Relaxed structures from a DFT study of these cases:
- W on Ga's site near the interface of amorphous Al2O3 on amorphous InGa3Zn2O8
- W on Ga's site with added H near the interface of amorphous Al2O3 on amorphous InGa3Zn2O8

They can include metastable forms and reference structures, such as a clean host or a free molecule. Learned potentials proposed many of the starting structures, and made any amorphous part.

A periodic cell (Al52Ga29HIn10O158WZn20, charge +4), relaxed in r2SCAN:
271
Lattice="11 0 0 0 11 0 0 0 25.3497" pbc="T T T"
O 7.872 9.348 0.241
Ga 8.356 3.865 0.26
O 0.32 9.899 0.283
In 2.57 3.885 0.401
Zn 7.562 0.32 0.597
Zn 3.653 0.654 0.679
O 5.652 7.146 0.712
Ga 9.62 9.078 0.902
Ga 5.574 5.2 0.978
Ga 3.449 7.306 1.034
O 8.966 5.439 1.085
O 5.865 3.191 1.208
O 3.714 5.437 1.188
In 10.996 6.178 1.213
O 1.536 7.707 1.218
O 9.058 2.753 1.569
O 3.049 2.283 1.659
Zn 0.002 2.881 1.67
O 3.309 10.056 1.686
O 0.442 0.996 1.785
Zn 1.456 9.672 1.912
O 6.323 0.379 2.105
O 9.041 10.545 2.085
O 0.778 4.499 2.333
O 9.869 7.764 2.307
Ga 6.03 2.085 2.634
Zn 8.322 6.34 2.707
O 3.965 7.78 2.807
O 5.998 5.458 2.851
Ga 10.321 0.366 3.125
O 7.289 7.918 3.181
Zn 8.776 3.475 3.278
In 7.329 9.967 3.29
Ga 2.783 1.993 3.424
Ga 5.64 7.228 3.368
Ga 3.843 9.851 3.406
O 0.378 9.806 3.599
O 4.616 2.528 3.877
Zn 4.704 4.537 3.893
Ga 10.687 8.064 3.946
O 7.231 2.432 4.016
O 0.969 6.749 3.962
O 2.849 0.329 4.102
Ga 1.223 4.852 4.083
O 8.813 5.122 4.193
O 9.912 1.798 4.273
O 5.468 9.856 4.266
Zn 2.817 7.159 4.38
O 1.702 2.955 4.531
O 3.096 5.211 4.764
O 8.557 10.616 4.888
O 3.062 8.932 5.046
Zn 1.637 10.278 5.121
O 5.189 7.237 5.242
Ga 8.19 1.407 5.274
Ga 5.42 2.389 5.588
O 9.943 7.947 5.608
Zn 10.759 2.797 5.715
O 5.852 4.229 5.707
O 0.444 4.666 5.824
Ga 4.886 9.004 5.816
In 7.845 4.787 5.989
O 6.52 1.065 6.208
Zn 4.806 5.82 6.437
O 8.698 2.775 6.536
In 2.393 3.867 6.497
Zn 10.564 6.253 6.535
In 8.837 9.416 6.57
O 0.453 10.297 6.594
O 3.951 2.434 6.743
O 6.787 9.031 6.985
O 4.442 10.194 7.147
O 0.937 2.409 7.333
O 8.927 5.739 7.409
O 1.059 7.062 7.494
Zn 1.49 0.522 7.653
Ga 0.614 8.787 7.698
Ga 6.232 10.765 7.66
O 3.544 5.127 7.813
O 6.122 5.993 7.897
O 8.398 0.101 8.006
Ga 4.287 1.905 8.461
In 7.893 2.221 8.489
O 9.853 8.914 8.455
Zn 2.558 6.687 8.595
In 6.106 7.884 8.708
O 5.993 1.33 8.779
O 4.035 7.87 8.811
O 3.048 0.656 8.875
O 1.771 9.508 8.888
Ga 3.703 9.7 8.907
Ga 0.21 2.684 9.016
Ga 5.206 4.816 9.012
Zn 8.659 5.059 9.173
O 6.949 3.979 9.413
O 5.664 9.897 9.435
O 0.054 0.833 9.46
O 9.537 3.213 9.479
Ga 9.467 10.789 9.558
O 4.262 3.27 9.703
O 1.398 3.889 9.789
Ga 9.477 7.937 10.02
O 9.954 6.219 10.15
O 7.625 7.743 10.157
Zn 1.661 0.015 10.265
O 8.195 0.921 10.509
Zn 6.292 0.286 10.62
O 5.229 5.708 10.725
O 2.096 6.729 10.731
Ga 2.806 3.213 10.813
O 9.89 9.498 10.933
H 7.233 8.13 10.963
O 3.011 9.8 11.089
In 0.439 5.255 11.151
O 2.353 1.564 11.442
Zn 6.546 4.404 11.375
Ga 3.683 6.1 11.603
In 9.227 2.338 11.66
Ga 2.188 8.362 11.82
O 10.959 3.386 12.113
O 8.264 4.191 12.096
O 5.387 0.924 12.207
O 3.133 4.414 12.191
O 6.027 8.903 12.192
Zn 3.686 0.109 12.392
O 10.45 0.656 12.485
Ga 1.105 1.383 12.819
O 3.518 7.473 12.839
Ga 10.191 9.753 12.795
O 0.66 8.446 12.923
O 8.54 8.498 13.105
O 0.478 5.666 13.207
O 6.079 3.553 13.408
O 2.07 10.917 13.487
Ga 6.3 1.626 13.627
Zn 4.213 4.037 13.748
W 6.891 8.869 13.684
O 8.169 1.976 13.763
Al 0.182 4.03 13.846
Al 7.941 4.044 13.831
O 1.311 2.654 14.053
Al 0.647 7.11 14.161
O 6.756 10.555 14.277
O 9.569 4.005 14.596
O 9.851 10.232 14.583
O 7.53 5.632 14.696
Al 3.72 7.494 14.657
O 4.31 5.758 14.847
O 5.869 7.719 14.78
Ga 9.374 0.997 14.942
O 2.095 6.788 15.088
O 3.511 9.261 15.067
Al 2.162 10.459 15.174
O 10.339 7.369 15.278
O 5.568 1.576 15.365
O 3.313 3.513 15.472
Al 5.927 5.899 15.573
O 0.836 4.318 15.747
Al 8.787 6.572 15.684
Al 1.52 2.505 15.828
Al 2.514 5.168 15.786
O 2.395 0.979 16.031
O 10.609 1.959 16.005
O 8.296 8.354 15.981
Al 10.078 9.072 15.993
O 0.839 9.615 16.034
Al 6.45 0.293 16.241
O 8.219 0.402 16.279
Al 4.769 2.896 16.31
Al 9.953 3.694 16.386
O 5.885 4.271 16.461
O 5.8 9.724 16.644
Al 4.136 9.238 16.756
O 8.243 3.011 16.918
O 9.108 5.301 16.886
O 4.138 7.524 16.945
Al 6.831 8.323 16.954
O 6.823 6.51 17.076
Al 7.439 4.538 17.316
O 2.652 5.298 17.53
O 3.023 10.204 17.587
Al 8.182 1.469 17.704
O 1.644 2.618 17.741
O 4.286 2.14 17.769
Al 1.279 9.642 17.776
Al 2.779 1.049 17.925
O 6.527 0.952 17.991
Al 2.969 6.935 18.143
O 10.304 9.183 18.066
O 10.457 3.548 18.201
O 1.544 7.978 18.246
Al 1.344 4.359 18.394
O 1.041 0.25 18.544
Al 0.082 1.869 18.547
O 0.293 5.773 18.592
O 7.064 8.511 18.647
O 9.512 0.954 18.673
O 7.646 4.854 19.042
Al 9.638 5.105 18.956
Al 10.91 7.466 18.989
Al 7.422 6.786 19.071
O 9.162 6.898 19.101
Al 5.232 1.588 19.211
Al 9.599 10.302 19.374
O 4.748 9.236 19.618
O 3.494 0.897 19.665
O 3.571 6.724 19.767
Al 6.46 9.756 19.824
O 2.026 4.232 20.082
O 6.07 6.4 20.145
O 0.64 1.914 20.241
O 6.146 2.862 20.161
O 8.134 10.19 20.283
Al 1.133 0.164 20.47
O 5.87 0.405 20.462
Al 6.232 4.638 20.581
Al 4.938 7.735 20.639
O 2.192 9.707 20.563
Al 3.853 10.415 20.636
O 9.927 4.733 20.666
O 0.3 7.49 20.717
O 10.606 10.311 20.779
Al 3.058 5.464 20.863
Al 1.459 3.014 21.271
O 4.494 4.563 21.388
O 6.431 8.714 21.381
Al 6.754 1.68 21.537
Al 0.176 5.815 21.574
Al 1.829 8.151 21.562
O 8.425 2.36 21.933
O 3.703 8.186 21.894
O 7.326 4.872 22.029
O 1.927 6.243 21.956
Al 7.804 9.646 21.968
Al 9.001 4.212 22.1
O 1.161 0.42 22.259
O 2.828 2.441 22.272
O 0.541 3.974 22.39
O 4.051 10.915 22.426
Al 10.784 10.213 22.612
Al 4.278 3.363 22.671
O 7.119 0.121 22.759
O 5.762 2.435 22.83
O 9.897 5.961 22.828
O 9.259 9.072 22.77
Al 2.635 0.808 23.041
O 0.961 8.848 23.057
O 5.136 6.397 23.334
Al 6.698 5.753 23.442
Al 4.298 7.879 23.505
Al 5.481 10.793 23.508
Al 8.841 1.748 23.557
Al 9.373 7.453 23.558
O 10.13 0.555 23.901
O 9.389 3.584 23.922
O 7.685 7.127 23.994
Al 0.157 3.968 24.071
O 5.511 9.107 24.078
O 4.174 3.493 24.427
O 2.222 0.53 24.693
O 2.993 7.982 24.666
O 7.624 1.949 24.845
Al 5.808 2.583 24.752
O 6.737 4.576 24.814
Al 1.177 8.393 24.8
O 5.217 0.849 24.892
O 1.017 5.176 24.989
O 10.386 7.698 24.99
O 0.661 2.608 25.092
Al 6.677 8.172 25.055
Al 0.531 0.752 25.254

A periodic cell (Al52Ga29HIn10O158WZn20), relaxed in r2SCAN:
271
Lattice="11 0 0 0 11 0 0 0 25.3497" pbc="T T T"
O 7.87 9.375 0.186
Ga 8.331 3.91 0.266
O 0.287 9.912 0.272
In 2.507 3.901 0.454
Zn 7.569 0.323 0.648
Zn 3.614 0.661 0.69
O 5.582 7.193 0.662
Ga 5.527 5.236 0.949
Ga 9.588 9.095 0.907
Ga 3.442 7.358 0.997
O 3.674 5.479 1.144
O 8.964 5.482 1.077
O 5.808 3.199 1.193
In 0.001 6.197 1.232
O 1.521 7.74 1.179
O 9.001 2.822 1.599
O 3.002 2.273 1.666
Zn 10.942 2.859 1.73
O 3.301 10.072 1.711
O 0.369 0.977 1.79
Zn 1.439 9.724 1.909
O 6.285 0.349 2.124
O 9.002 10.559 2.087
O 0.828 4.467 2.283
O 9.871 7.789 2.292
Ga 6.041 2.081 2.602
Zn 8.303 6.382 2.717
O 6.004 5.508 2.775
O 3.944 7.804 2.78
O 7.261 7.994 3.014
Ga 10.266 0.362 3.191
Zn 8.741 3.597 3.316
Ga 5.639 7.282 3.334
Ga 2.819 1.98 3.449
Ga 3.859 9.84 3.441
In 7.306 10.012 3.41
O 0.385 9.819 3.607
O 4.644 2.509 3.842
O 0.968 6.718 3.834
O 7.27 2.427 3.937
Zn 4.782 4.549 3.888
Ga 10.711 8.058 3.927
Ga 1.29 4.811 4.049
O 2.849 0.308 4.12
O 8.733 5.229 4.244
O 9.984 1.907 4.253
Zn 2.801 7.142 4.327
O 5.451 9.761 4.346
O 1.763 2.959 4.541
O 3.13 5.225 4.689
O 8.719 10.688 4.847
O 3.023 8.892 5.065
Ga 8.294 1.506 5.23
O 5.249 7.211 5.17
Zn 1.624 10.268 5.151
Ga 5.48 2.402 5.549
O 5.873 4.227 5.6
O 10.019 7.976 5.595
Zn 10.686 2.936 5.841
O 0.528 4.714 5.787
Ga 4.748 8.861 5.952
O 6.645 1.097 6.106
In 7.798 4.983 6.131
Zn 4.797 5.841 6.39
O 8.731 2.884 6.498
In 2.449 3.873 6.513
Zn 10.734 6.328 6.534
In 9.104 9.531 6.631
O 4.017 2.408 6.708
O 0.563 10.261 6.728
O 4.615 10.407 7.01
O 7.063 9.077 7.083
O 0.952 2.48 7.39
O 9.156 5.774 7.413
O 1.248 7.078 7.497
Ga 6.418 10.785 7.47
Zn 1.539 0.636 7.635
O 6.325 5.924 7.628
O 3.654 5.104 7.795
O 4.277 7.969 7.822
Ga 0.789 8.769 7.879
O 8.656 0.214 7.985
Ga 4.413 1.842 8.403
In 8.008 2.267 8.492
Zn 2.825 6.755 8.587
O 10.032 8.962 8.607
O 6.115 1.192 8.723
In 6.296 7.777 8.692
Ga 3.902 9.711 8.652
O 3.114 0.642 8.825
Ga 5.441 4.749 8.886
O 2.09 9.32 9.018
Ga 0.373 2.676 9.166
Zn 8.95 5.133 9.17
O 7.172 4.055 9.296
O 9.681 3.229 9.523
O 5.594 9.69 9.537
O 0.237 0.801 9.607
O 4.49 3.225 9.627
Ga 9.579 10.82 9.632
O 1.607 3.884 9.854
O 7.81 7.243 10.038
Ga 9.517 7.897 10.118
O 5.258 6.096 10.182
O 10.284 6.254 10.217
Zn 1.895 10.957 10.287
O 8.247 0.951 10.512
Zn 6.332 0.209 10.564
O 2.451 6.825 10.737
Ga 3.099 3.267 10.8
Zn 7.141 5.713 11.136
O 9.836 9.507 11.075
In 0.806 5.332 11.182
O 3.094 9.849 11.317
O 2.476 1.675 11.489
In 9.108 2.551 11.607
Ga 4.17 6.288 11.683
Ga 2.319 8.352 11.915
H 6.074 8.943 11.96
O 5.403 0.942 12.144
O 10.962 3.378 12.134
O 8.156 4.406 12.108
O 3.464 4.564 12.091
Zn 3.66 0.232 12.527
O 5.981 6.645 12.579
Ga 1.067 1.591 12.728
O 10.378 0.783 12.772
Ga 10.41 9.846 12.809
O 3.575 7.52 13.031
O 8.351 8.005 13.024
O 0.742 8.44 12.993
O 0.594 5.651 13.248
W 6.678 8.194 13.363
O 1.927 0.042 13.505
Ga 6.247 1.847 13.456
O 8.114 2.028 13.637
O 6.047 3.656 13.72
Zn 4.162 4.117 13.794
Al 7.846 4.159 13.821
Al 0.148 4.056 13.875
O 1.376 2.767 14.049
O 6.584 9.942 14.016
Al 0.685 7.098 14.208
O 9.689 10.054 14.501
O 9.511 4.057 14.606
Ga 9.4 0.945 14.689
O 7.494 5.655 14.81
Al 3.711 7.513 14.874
O 4.21 5.715 15.033
O 5.775 7.641 15.074
O 3.414 9.323 15.136
O 5.532 1.382 15.177
O 2.063 6.802 15.225
Al 2.052 10.487 15.156
O 10.331 7.293 15.285
O 3.313 3.443 15.53
Al 6.454 10.892 15.494
Al 5.872 5.799 15.666
Al 8.8 6.498 15.748
Al 1.516 2.517 15.818
O 0.821 4.305 15.817
Al 2.523 5.14 15.839
O 10.549 1.929 15.88
O 8.063 0.373 16.015
Al 9.986 8.993 15.95
O 0.716 9.653 16.039
O 2.338 0.967 16.056
O 8.31 8.214 16.136
Al 4.804 2.719 16.215
Al 9.84 3.583 16.391
O 5.844 4.143 16.514
O 5.753 9.766 16.604
Al 6.673 8.231 16.818
Al 4.085 9.34 16.811
O 8.147 2.882 16.982
O 9.027 5.198 16.95
O 4.044 7.611 16.978
O 6.705 6.402 17.203
Al 7.365 4.425 17.395
Al 8.019 1.238 17.571
O 2.619 5.298 17.586
O 4.375 1.96 17.702
O 2.925 10.213 17.663
O 1.618 2.598 17.76
Al 1.183 9.642 17.783
Al 2.747 1.041 17.935
Al 2.896 6.96 18.149
O 10.267 9.146 18.122
O 10.408 3.501 18.194
O 1.465 7.974 18.245
O 6.591 0.608 18.368
Al 1.27 4.352 18.371
O 9.458 0.866 18.508
Al 0.01 1.836 18.546
O 6.951 8.53 18.54
O 0.969 0.245 18.575
O 0.208 5.76 18.578
Al 9.558 5.084 18.954
Al 7.328 6.823 18.996
Al 10.827 7.46 18.982
O 7.595 4.791 19.106
O 9.077 6.878 19.103
Al 5.21 1.546 19.251
Al 9.556 10.296 19.362
Al 6.438 10.002 19.524
O 4.727 9.338 19.567
O 3.422 0.956 19.692
O 3.53 6.781 19.76
O 1.965 4.263 20.081
O 6.019 6.414 20.118
O 0.562 1.93 20.249
O 6.077 2.862 20.176
O 8.074 10.205 20.247
Al 1.095 0.18 20.478
O 5.709 0.42 20.631
Al 6.21 4.658 20.555
Al 4.958 7.832 20.585
O 2.174 9.747 20.588
O 9.895 4.726 20.668
O 0.259 7.496 20.705
Al 3.86 10.474 20.673
Al 3.03 5.501 20.842
O 10.552 10.344 20.779
Al 1.407 3.037 21.261
O 4.446 4.578 21.38
O 6.364 8.707 21.381
Al 1.804 8.178 21.544
Al 6.682 1.708 21.564
Al 0.14 5.828 21.569
O 8.362 2.38 21.94
O 1.894 6.268 21.946
O 3.686 8.215 21.86
Al 7.705 9.653 21.902
O 7.278 4.89 22.03
Al 8.954 4.232 22.104
O 1.096 0.448 22.272
O 2.774 2.462 22.273
O 0.504 3.993 22.401
O 3.97 10.923 22.491
Al 10.712 10.228 22.605
Al 4.22 3.397 22.682
O 9.182 9.091 22.726
O 7.099 0.15 22.775
O 9.844 5.99 22.805
O 5.711 2.476 22.858
O 0.905 8.867 23.035
Al 2.566 0.836 23.062
O 5.078 6.394 23.344
Al 6.65 5.778 23.435
Al 9.324 7.487 23.541
Al 4.278 7.905 23.469
Al 5.445 10.815 23.511
Al 8.759 1.734 23.558
O 10.066 0.562 23.904
O 9.338 3.602 23.916
O 7.642 7.141 23.994
Al 0.11 3.969 24.082
O 5.484 9.131 24.067
O 4.106 3.506 24.44
O 2.961 8.029 24.621
O 2.163 0.558 24.714
Al 5.752 2.592 24.768
O 6.706 4.61 24.817
Al 1.137 8.416 24.781
O 5.17 0.863 24.897
O 7.578 1.957 24.869
O 0.973 5.19 24.974
O 10.352 7.719 24.965
Al 6.651 8.21 25.048
O 0.589 2.615 25.109
Al 0.469 0.765 25.271

A periodic cell (Al52Ga29HIn10O158WZn20, charge +3, net moment 1 μB), relaxed in r2SCAN:
271
Lattice="11 0 0 0 11 0 0 0 25.3497" pbc="T T T"
O 7.882 9.366 0.223
Ga 8.349 3.882 0.266
O 0.322 9.912 0.295
In 2.553 3.897 0.424
Zn 7.581 0.322 0.623
Zn 3.658 0.655 0.696
O 5.598 7.168 0.67
Ga 9.619 9.097 0.904
Ga 5.561 5.221 0.957
Ga 3.466 7.328 1.044
O 8.972 5.454 1.09
O 5.855 3.202 1.193
O 3.704 5.448 1.212
In 0.007 6.189 1.223
O 1.547 7.729 1.232
O 9.039 2.788 1.595
O 3.033 2.276 1.653
Zn 10.978 2.882 1.699
O 3.331 10.074 1.727
O 0.437 1.002 1.799
Zn 1.474 9.704 1.919
O 6.302 0.347 2.106
O 9.035 10.56 2.096
O 0.811 4.492 2.309
O 9.868 7.778 2.286
Ga 6.045 2.073 2.593
Zn 8.316 6.375 2.708
O 6.011 5.489 2.807
O 3.97 7.804 2.832
Ga 10.315 0.379 3.147
O 7.265 7.966 3.077
Zn 8.732 3.587 3.274
Ga 2.794 1.961 3.418
Ga 5.65 7.242 3.389
Ga 3.876 9.856 3.45
In 7.325 9.993 3.352
O 0.39 9.818 3.606
O 4.626 2.499 3.815
Zn 4.705 4.528 3.814
O 7.255 2.435 3.947
O 0.968 6.734 3.915
Ga 10.703 8.067 3.905
O 2.842 0.306 4.14
Ga 1.276 4.828 4.06
O 8.747 5.197 4.232
O 9.966 1.844 4.275
Zn 2.791 7.169 4.364
O 5.474 9.836 4.357
O 1.764 2.965 4.518
O 3.128 5.239 4.734
O 8.608 10.659 4.895
O 3.063 8.909 5.119
Zn 1.621 10.245 5.149
Ga 8.265 1.487 5.218
O 5.285 7.231 5.252
Ga 5.442 2.412 5.512
O 9.933 7.937 5.535
O 5.813 4.235 5.574
Zn 10.663 2.904 5.794
O 0.492 4.675 5.79
Ga 4.827 8.925 5.902
O 6.606 1.144 6.131
In 7.733 4.933 6.053
Zn 4.711 5.793 6.367
Zn 10.635 6.288 6.433
O 8.7 2.868 6.506
In 2.41 3.811 6.49
In 9.036 9.463 6.58
O 3.991 2.373 6.683
O 0.466 10.18 6.664
O 6.988 9.038 7.119
O 4.656 10.307 7.135
O 0.92 2.421 7.336
O 9.01 5.844 7.335
O 1.14 7.031 7.436
Ga 6.473 10.815 7.434
Zn 1.393 0.544 7.627
O 6.185 5.835 7.685
O 3.571 5.048 7.806
Ga 0.667 8.707 7.84
O 8.511 0.165 7.957
O 4.189 7.902 8.118
Ga 4.334 1.752 8.359
In 7.953 2.255 8.484
Zn 2.679 6.674 8.528
O 9.901 8.907 8.54
In 6.244 7.7 8.626
O 6.046 1.14 8.745
Ga 3.748 9.657 8.697
O 3.022 0.563 8.775
Ga 5.314 4.684 8.925
Zn 8.952 5.049 9.022
O 1.908 9.297 9.016
Ga 0.306 2.619 9.09
O 7.099 4.024 9.319
O 0.142 0.73 9.413
O 9.639 3.209 9.481
O 4.397 3.129 9.604
Ga 9.486 10.775 9.588
O 1.531 3.798 9.823
O 5.441 9.704 9.774
Ga 9.349 7.846 10.048
O 10.149 6.22 10.116
O 7.634 7.212 10.076
Zn 1.769 10.954 10.278
O 8.205 0.979 10.461
O 5.241 5.874 10.451
Zn 6.278 0.465 10.63
O 2.245 6.704 10.628
H 5.311 9.282 10.658
Ga 2.999 3.141 10.781
Zn 7.161 5.461 10.947
O 9.634 9.444 10.987
In 0.581 5.207 11.117
O 3.018 9.79 11.232
O 2.444 1.54 11.444
Ga 3.797 6.062 11.547
In 9.12 2.45 11.661
Ga 2.225 8.287 11.781
O 10.893 3.4 12.103
O 3.317 4.37 12.133
O 8.139 4.352 12.104
O 5.664 8.997 12.232
O 10.563 0.668 12.26
O 5.369 0.973 12.253
Zn 3.692 0.084 12.514
Ga 10.354 9.855 12.654
Ga 1.139 1.433 12.776
O 3.486 7.355 12.853
O 0.666 8.42 12.852
O 0.556 5.624 13.168
O 8.172 8.255 13.159
O 8.205 1.867 13.642
O 2.009 10.954 13.554
Ga 6.31 1.638 13.688
O 6.111 3.522 13.746
W 6.624 8.859 13.664
Al 0.108 4.032 13.831
Zn 4.258 4.041 13.781
Al 7.803 4.208 13.824
O 1.278 2.688 14.033
Al 0.641 7.081 14.09
O 6.694 10.541 14.342
O 9.766 10.213 14.38
O 9.468 4.061 14.566
Al 3.666 7.468 14.676
O 7.416 5.708 14.786
O 5.688 7.697 14.794
Ga 9.325 0.984 14.895
O 4.219 5.721 14.932
O 2.028 6.799 15.111
O 10.264 7.353 15.116
O 3.432 9.243 15.087
Al 2.094 10.458 15.232
O 5.532 1.538 15.424
O 3.266 3.483 15.497
O 0.768 4.319 15.743
Al 5.815 5.94 15.71
Al 8.743 6.58 15.678
Al 10.01 9.057 15.739
Al 1.49 2.518 15.816
Al 2.478 5.16 15.784
O 10.55 1.969 15.938
O 2.329 0.983 16.064
O 8.341 8.361 16.085
O 0.686 9.654 16.059
Al 6.433 0.242 16.226
O 8.222 0.365 16.267
Al 4.743 2.889 16.333
Al 9.9 3.698 16.364
O 5.809 4.307 16.593
O 5.767 9.684 16.685
Al 4.089 9.206 16.774
O 8.2 2.994 16.912
O 9.058 5.308 16.887
O 4.092 7.491 16.959
Al 6.884 8.378 17.052
O 6.773 6.58 17.161
Al 7.411 4.516 17.343
O 2.603 5.285 17.535
O 2.936 10.172 17.565
Al 8.169 1.441 17.692
O 4.252 2.115 17.788
O 1.593 2.627 17.752
Al 1.162 9.625 17.828
Al 2.731 1.033 17.937
O 6.521 0.908 18.001
O 10.402 3.546 18.198
Al 2.923 6.917 18.154
O 1.513 7.955 18.244
O 10.348 9.173 18.32
Al 1.308 4.36 18.408
O 1.019 0.27 18.578
Al 0.052 1.881 18.582
O 0.262 5.771 18.636
O 9.488 0.953 18.692
O 7.099 8.552 18.735
Al 9.614 5.098 18.988
Al 10.872 7.483 19.04
O 7.618 4.842 19.066
Al 7.398 6.789 19.089
O 9.133 6.872 19.145
Al 5.212 1.571 19.216
Al 9.581 10.325 19.468
O 4.741 9.244 19.64
O 3.465 0.871 19.68
O 3.555 6.73 19.776
Al 6.448 9.783 19.883
O 2.012 4.236 20.095
O 6.125 2.861 20.164
O 6.055 6.412 20.169
O 0.616 1.935 20.272
O 8.111 10.241 20.364
Al 1.116 0.184 20.504
O 5.848 0.422 20.494
Al 6.222 4.64 20.576
O 2.148 9.703 20.579
O 9.917 4.713 20.694
Al 4.923 7.74 20.658
Al 3.812 10.395 20.66
O 0.273 7.484 20.768
Al 3.046 5.469 20.869
O 10.576 10.384 20.87
Al 1.458 3.024 21.293
O 4.484 4.569 21.386
O 6.409 8.734 21.431
Al 6.738 1.694 21.542
Al 0.169 5.805 21.6
Al 1.804 8.154 21.587
O 8.407 2.366 21.948
O 3.683 8.214 21.904
O 7.311 4.877 22.033
O 1.926 6.247 21.974
Al 7.793 9.656 22.025
Al 8.979 4.21 22.118
O 1.172 0.446 22.294
O 2.832 2.456 22.287
O 0.551 3.989 22.414
O 4.04 10.92 22.443
Al 4.273 3.388 22.683
Al 10.782 10.24 22.663
O 7.115 0.144 22.801
O 5.755 2.455 22.841
O 9.253 9.081 22.811
O 9.882 5.957 22.851
Al 2.643 0.83 23.069
O 0.959 8.868 23.082
O 5.128 6.418 23.298
Al 6.688 5.776 23.435
Al 4.293 7.898 23.51
Al 5.471 10.808 23.52
Al 8.816 1.744 23.57
Al 9.37 7.457 23.577
O 10.12 0.57 23.93
O 9.378 3.584 23.93
O 7.674 7.142 24.007
Al 0.145 3.98 24.088
O 5.502 9.128 24.091
O 4.166 3.526 24.437
O 2.22 0.542 24.717
O 2.991 7.995 24.673
Al 5.796 2.596 24.755
O 6.734 4.604 24.812
Al 1.178 8.403 24.817
O 5.196 0.87 24.892
O 7.613 1.959 24.868
O 1.013 5.194 24.989
O 10.394 7.705 24.998
O 0.649 2.623 25.11
Al 6.671 8.196 25.065
Al 0.53 0.771 25.274
